Relaxed crystal structures

Ag3AuS2 (R-3m), relaxed in r2SCAN+rVV10:
{"group": "R-3m", "cell": {"a": 6.572, "c": 11.028}, "sites": [["Ag", "9e", 0.5, 0, 0], ["Au", "3a", 0, 0, 0], ["S", "6c", 0, 0, 0.2079]]}

Li2AuCl3 (R-3m), relaxed in r2SCAN+rVV10:
{"group": "R-3m", "cell": {"a": 3.603, "c": 30.665}, "sites": [["Li", "6c", 0, 0, 0.2154], ["Au", "3a", 0, 0, 0], ["Cl", "6c", 0, 0, 0.0747], ["Cl", "3b", 0, 0, 0.5]]}

Li2AuBr3 (R-3m), relaxed in r2SCAN+rVV10:
{"group": "R-3m", "cell": {"a": 3.871, "c": 32.451}, "sites": [["Li", "6c", 0, 0, 0.2162], ["Au", "3a", 0, 0, 0], ["Br", "6c", 0, 0, 0.0742], ["Br", "3b", 0, 0, 0.5]]}

Li2AuCl3 (C2/m), relaxed in r2SCAN+rVV10:
{"group": "C2/m", "cell": {"a": 21.923, "b": 3.47, "c": 7.021, "beta": 99.55}, "sites": [["Au", "2a", 0, 0, 0], ["Au", "2c", 0, 0, 0.5], ["Cl", "4i", 0.0674, 0, 0.285], ["Li", "4i", 0.1972, 0, 0.3477], ["Li", "4i", 0.2, 0, 0.8491], ["Cl", "4i", 0.6865, 0, 0.0889], ["Cl", "4i", 0.6885, 0, 0.5961]]}

Li2AuCl3 (R-3m), relaxed in r2SCAN+rVV10:
{"group": "R-3m", "cell": {"a": 3.603, "c": 61.328}, "sites": [["Li", "3a", 0, 0, 0], ["Li", "3b", 0, 0, 0.5], ["Li", "6c", 0, 0, 0.2149], ["Au", "6c", 0, 0, 0.3928], ["Cl", "6c", 0, 0, 0.3554], ["Cl", "6c", 0, 0, 0.4301], ["Cl", "6c", 0, 0, 0.1428]]}
